Relaxed structures: Fm-3m AgCl(100) on P21/c LaTaO4(100)

6 cells of AgCl(100) on 2 of LaTaO4(100), with [011] along [001]; the film is strained by +0.2% and −4.7% in the plane and +2.4% along its normal. The learned potential PET-MAD placed the film on the substrate, for up to three pairs of terminations. DFT then relaxed up to 6 Å on each side of the interface, with the rest of the substrate held and the rest of the film rigid, and the same atoms of each slab alone.

The interface (48 Ag, 48 Cl, 24 La, 96 O and 24 Ta atoms), relaxed in r2SCAN+rVV10:
240
Lattice="0 7.7989 0 -11.1223 0 0 0 0 56" pbc="T T F"
O -11.079 1.826 6.573
O -5.517 1.826 6.573
O -8.385 5.723 6.574
O -2.824 5.723 6.574
O -8.281 1.549 6.889
O -2.72 1.549 6.889
O -5.62 5.449 6.889
O -0.059 5.449 6.889
La -7.017 3.585 7.185
La -1.456 3.585 7.185
La -6.885 7.484 7.193
La -1.324 7.484 7.193
Ta -9.809 1.712 8
Ta -4.247 1.712 8
Ta -9.654 5.61 8.002
Ta -4.093 5.61 8.002
O -9.312 3.674 8.095
O -3.75 3.674 8.095
O -10.151 7.573 8.091
O -4.59 7.573 8.091
O -6.008 2.254 9.022
O -0.446 2.254 9.022
O -7.895 6.155 9.024
O -2.334 6.155 9.024
O -8.781 1.475 9.733
O -3.22 1.475 9.733
O -10.682 5.376 9.734
O -5.121 5.376 9.734
O -6.486 0.027 10.623
O -0.924 0.027 10.623
Ta -7.049 1.917 10.642
Ta -1.488 1.917 10.642
O -7.417 3.927 10.625
O -1.855 3.927 10.625
Ta -6.853 5.817 10.643
Ta -1.292 5.817 10.643
O -5.617 2.197 11.903
O -0.056 2.197 11.903
O -8.286 6.096 11.903
O -2.725 6.096 11.903
La -9.851 0.104 11.952
La -4.29 0.104 11.952
La -9.613 4.004 11.952
La -4.052 4.004 11.952
O -8.25 1.884 12.245
O -2.689 1.884 12.245
O -5.653 5.783 12.245
O -0.092 5.783 12.245
O -11.03 0.253 13.996
O -5.469 0.253 13.996
O -8.434 4.153 13.996
O -2.873 4.153 13.996
La -7.07 2.033 14.289
La -1.509 2.033 14.289
O -11.067 3.839 14.338
O -5.506 3.839 14.338
La -6.833 5.932 14.289
La -1.271 5.932 14.289
O -8.397 7.739 14.338
O -2.836 7.739 14.338
Ta -9.821 0.177 15.601
Ta -4.26 0.177 15.601
O -9.263 2.111 15.606
O -3.702 2.111 15.606
Ta -9.643 4.077 15.601
Ta -4.082 4.077 15.601
O -10.201 6.011 15.606
O -4.64 6.011 15.606
O -6.032 0.714 16.451
O -0.471 0.714 16.451
O -7.871 4.613 16.451
O -2.31 4.613 16.451
O -10.651 3.814 17.257
O -5.09 3.814 17.257
O -8.813 7.713 17.257
O -3.252 7.713 17.257
Ta -7.04 0.451 18.107
Ta -1.479 0.451 18.107
O -7.421 2.416 18.102
O -1.86 2.416 18.102
Ta -6.863 4.35 18.107
Ta -1.301 4.35 18.107
O -6.482 6.316 18.102
O -0.921 6.316 18.102
O -5.617 0.688 19.37
O -0.056 0.688 19.37
La -9.613 2.494 19.419
La -4.052 2.494 19.419
O -8.286 4.587 19.37
O -2.725 4.587 19.37
La -9.851 6.394 19.419
La -4.29 6.394 19.419
O -8.25 0.375 19.712
O -2.689 0.375 19.712
O -5.653 4.274 19.712
O -0.092 4.274 19.712
O -8.434 2.643 21.463
O -2.873 2.643 21.463
O -11.03 6.543 21.463
O -5.469 6.543 21.463
La -7.07 0.524 21.756
La -1.509 0.524 21.756
O -11.067 2.33 21.804
O -5.506 2.33 21.804
La -6.833 4.423 21.756
La -1.271 4.423 21.756
O -8.397 6.23 21.804
O -2.836 6.23 21.804
O -9.262 0.59 23.084
O -3.695 0.612 23.091
Ta -9.637 2.583 23.066
Ta -4.075 2.605 23.058
O -10.201 4.489 23.085
O -4.647 4.512 23.09
Ta -9.826 6.482 23.066
Ta -4.268 6.505 23.059
O -7.855 3.058 23.906
O -0.487 6.959 23.902
O -2.329 3.112 23.967
O -6.011 7.011 23.972
O -10.656 2.254 24.711
O -5.099 2.299 24.693
O -8.804 6.154 24.709
O -3.245 6.198 24.694
O -7.4 0.89 25.625
O -1.847 0.894 25.55
Ta -6.89 2.847 25.628
Ta -1.261 2.816 25.642
O -6.495 4.794 25.558
O -0.943 4.79 25.617
Ta -7.08 6.719 25.65
Ta -1.45 6.745 25.623
La -4.09 0.946 26.56
La -4.248 4.846 26.564
O -8.402 3.096 26.733
O -11.06 6.997 26.726
La -9.576 1.011 26.821
O -2.783 2.998 26.838
La -9.886 4.908 26.803
O -5.559 6.898 26.848
O -5.629 2.755 27.115
O -2.707 6.656 27.115
O -0.057 2.763 27.159
O -8.291 6.66 27.16
Ag -2.1 2.906 29.17
Ag -6.17 6.806 29.192
Ag -6.005 2.93 29.41
Ag -2.267 6.833 29.397
Cl -7.92 1.083 29.467
Cl -0.355 4.982 29.473
Cl -0.328 0.844 29.636
Cl -4.101 0.984 29.57
Cl -7.934 4.743 29.643
Cl -4.169 4.878 29.573
Ag -9.882 2.925 29.871
Ag -9.506 6.818 29.858
Cl -2.255 2.94 32.23
Cl -6.002 6.842 32.227
Ag -7.825 0.937 32.365
Ag -0.505 0.945 32.422
Ag -4.076 0.951 32.38
Cl -5.958 2.858 32.358
Ag -7.753 4.846 32.425
Ag -4.181 4.849 32.381
Ag -0.434 4.837 32.368
Cl -2.302 6.758 32.352
Cl -9.666 2.878 32.518
Cl -9.716 6.779 32.513
Cl -7.838 0.942 35.208
Cl -4.131 0.942 35.208
Cl -0.423 0.942 35.208
Ag -9.692 2.892 35.208
Ag -5.984 2.892 35.208
Ag -2.277 2.892 35.208
Cl -7.838 4.842 35.208
Cl -4.131 4.842 35.208
Cl -0.423 4.842 35.208
Ag -9.692 6.791 35.208
Ag -5.984 6.791 35.208
Ag -2.277 6.791 35.208
Ag -7.838 0.942 38.024
Ag -4.131 0.942 38.024
Ag -0.423 0.942 38.024
Cl -9.692 2.892 38.024
Cl -5.984 2.892 38.024
Cl -2.277 2.892 38.024
Ag -7.838 4.842 38.024
Ag -4.131 4.842 38.024
Ag -0.423 4.842 38.024
Cl -9.692 6.791 38.024
Cl -5.984 6.791 38.024
Cl -2.277 6.791 38.024
Cl -7.838 0.942 40.84
Cl -4.131 0.942 40.84
Cl -0.423 0.942 40.84
Ag -9.692 2.892 40.84
Ag -5.984 2.892 40.84
Ag -2.277 2.892 40.84
Cl -7.838 4.842 40.84
Cl -4.131 4.842 40.84
Cl -0.423 4.842 40.84
Ag -9.692 6.791 40.84
Ag -5.984 6.791 40.84
Ag -2.277 6.791 40.84
Ag -7.838 0.942 43.657
Ag -4.131 0.942 43.657
Ag -0.423 0.942 43.657
Cl -9.692 2.892 43.657
Cl -5.984 2.892 43.657
Cl -2.277 2.892 43.657
Ag -7.838 4.842 43.657
Ag -4.131 4.842 43.657
Ag -0.423 4.842 43.657
Cl -9.692 6.791 43.657
Cl -5.984 6.791 43.657
Cl -2.277 6.791 43.657
Cl -7.802 0.954 46.423
Cl -4.095 0.954 46.423
Cl -0.387 0.954 46.423
Cl -7.802 4.853 46.423
Cl -4.095 4.853 46.423
Cl -0.387 4.853 46.423
Ag -9.659 2.899 46.581
Ag -5.951 2.899 46.581
Ag -2.244 2.899 46.581
Ag -9.659 6.798 46.581
Ag -5.951 6.798 46.581
Ag -2.244 6.798 46.581
Ag -7.823 0.957 49.152
Ag -4.115 0.957 49.152
Ag -0.408 0.957 49.152
Ag -7.823 4.857 49.152
Ag -4.115 4.857 49.152
Ag -0.408 4.857 49.152
Cl -9.675 2.911 49.415
Cl -5.967 2.911 49.415
Cl -2.26 2.911 49.415
Cl -9.675 6.811 49.415
Cl -5.967 6.811 49.415
Cl -2.26 6.811 49.415

The strained slab of Fm-3m AgCl(100) alone (48 Ag and 48 Cl atoms), relaxed in r2SCAN+rVV10:
96
Lattice="0 7.7989 0 -11.1223 0 0 0 0 33.6" pbc="T T F"
Cl -0.387 1.703 6.838
Cl -4.097 1.832 6.825
Cl -7.895 5.622 6.833
Cl -4.187 5.733 6.826
Cl -7.8 1.732 6.854
Cl -0.482 5.61 6.853
Ag -2.294 3.764 7.249
Ag -5.991 7.67 7.247
Ag -9.712 3.727 7.258
Ag -5.992 3.78 7.257
Ag -9.688 7.626 7.256
Ag -2.29 7.67 7.254
Ag -4.146 0.935 9.539
Ag -4.131 4.835 9.545
Ag -7.841 0.933 9.616
Ag -0.432 0.929 9.595
Ag -7.842 4.83 9.583
Ag -0.437 4.832 9.615
Cl -9.696 2.884 9.847
Cl -5.981 2.902 9.85
Cl -2.285 2.889 9.849
Cl -9.701 6.781 9.847
Cl -5.992 6.793 9.848
Cl -2.296 6.798 9.849
Cl -7.842 0.947 12.602
Cl -4.134 0.947 12.602
Cl -0.427 0.947 12.602
Ag -9.695 2.897 12.602
Ag -5.988 2.897 12.602
Ag -2.281 2.897 12.602
Cl -7.842 4.847 12.602
Cl -4.134 4.847 12.602
Cl -0.427 4.847 12.602
Ag -9.695 6.796 12.602
Ag -5.988 6.796 12.602
Ag -2.281 6.796 12.602
Ag -7.842 0.947 15.419
Ag -4.134 0.947 15.419
Ag -0.427 0.947 15.419
Cl -9.695 2.897 15.419
Cl -5.988 2.897 15.419
Cl -2.281 2.897 15.419
Ag -7.842 4.847 15.419
Ag -4.134 4.847 15.419
Ag -0.427 4.847 15.419
Cl -9.695 6.796 15.419
Cl -5.988 6.796 15.419
Cl -2.281 6.796 15.419
Cl -7.842 0.947 18.235
Cl -4.134 0.947 18.235
Cl -0.427 0.947 18.235
Ag -9.695 2.897 18.235
Ag -5.988 2.897 18.235
Ag -2.281 2.897 18.235
Cl -7.842 4.847 18.235
Cl -4.134 4.847 18.235
Cl -0.427 4.847 18.235
Ag -9.695 6.796 18.235
Ag -5.988 6.796 18.235
Ag -2.281 6.796 18.235
Ag -7.842 0.947 21.052
Ag -4.134 0.947 21.052
Ag -0.427 0.947 21.052
Cl -9.695 2.897 21.052
Cl -5.988 2.897 21.052
Cl -2.281 2.897 21.052
Ag -7.842 4.847 21.052
Ag -4.134 4.847 21.052
Ag -0.427 4.847 21.052
Cl -9.695 6.796 21.052
Cl -5.988 6.796 21.052
Cl -2.281 6.796 21.052
Cl -7.806 0.959 23.818
Cl -4.098 0.959 23.818
Cl -0.391 0.959 23.818
Cl -7.806 4.858 23.818
Cl -4.098 4.858 23.818
Cl -0.391 4.858 23.818
Ag -9.662 2.904 23.976
Ag -5.955 2.904 23.976
Ag -2.247 2.904 23.976
Ag -9.662 6.803 23.976
Ag -5.955 6.803 23.976
Ag -2.247 6.803 23.976
Ag -7.827 0.962 26.547
Ag -4.119 0.962 26.547
Ag -0.412 0.962 26.547
Ag -7.827 4.862 26.547
Ag -4.119 4.862 26.547
Ag -0.412 4.862 26.547
Cl -9.678 2.916 26.81
Cl -5.971 2.916 26.81
Cl -2.263 2.916 26.81
Cl -9.678 6.816 26.81
Cl -5.971 6.816 26.81
Cl -2.263 6.816 26.81
